Relaxed crystal structures

KCrTe2 (R3m), relaxed in r2SCAN:
{"group": "R3m", "cell": {"a": 4.14, "c": 24.041}, "sites": [["K", "3a", 0, 0, 0], ["Cr", "3a", 0, 0, 0.1675], ["Te", "3a", 0, 0, 0.5609], ["Te", "3a", 0, 0, 0.7737]]}

KFeTe2 (C2/c), relaxed in r2SCAN:
{"group": "C2/c", "cell": {"a": 7.863, "b": 12.603, "c": 6.062, "beta": 114.21}, "sites": [["K", "4e", 0, 0.3673, 0.25], ["Fe", "4e", 0, 0.9962, 0.25], ["Te", "8f", 0.2024, 0.1166, 0.1131]]}

KFeTe2 (I-4m2), relaxed in r2SCAN:
{"group": "I-4m2", "cell": {"a": 4.246, "c": 14.265}, "sites": [["K", "2a", 0, 0, 0], ["Fe", "2c", 0, 0.5, 0.25], ["Te", "4e", 0, 0, 0.3521]]}

KFe2Te3 (P21/m), relaxed in r2SCAN:
{"group": "P2_1/m", "cell": {"a": 8.079, "b": 6.03, "c": 8.119, "beta": 104.73}, "sites": [["K", "2e", 0.1547, 0.25, 0.3501], ["Fe", "4f", 0.3653, 0.0001, 0.858], ["Te", "2e", 0.1029, 0.25, 0.8221], ["Te", "2e", 0.6342, 0.25, 0.8792], ["Te", "2e", 0.6473, 0.25, 0.3985]]}

K2CoTe2 (Ibam), relaxed in r2SCAN:
{"group": "Ibam", "cell": {"a": 7.293, "b": 14.047, "c": 6.82}, "sites": [["Co", "4a", 0, 0, 0.25], ["Te", "8j", 0.1878, 0.1044, 0], ["K", "8j", 0.1784, 0.3577, 0]]}

KFeTe2 (C2/m), relaxed in r2SCAN:
{"group": "C2/m", "cell": {"a": 14.833, "b": 6.024, "c": 7.508, "beta": 122.99}, "sites": [["K", "4i", 0.3108, 0, 0.3716], ["Fe", "4g", 0, 0.2508, 0], ["Te", "4i", 0.051, 0, 0.3154], ["Te", "4i", 0.1583, 0.5, 0.0782]]}

KFeTe2 (C2/m), relaxed in r2SCAN:
{"group": "C2/m", "cell": {"a": 14.26, "b": 6.023, "c": 7.512, "beta": 119.42}, "sites": [["K", "4i", 0.189, 0, 0.7495], ["Fe", "4g", 0, 0.2491, 0], ["Te", "4i", 0.1592, 0, 0.2379], ["Te", "4i", 0.4503, 0, 0.2148]]}
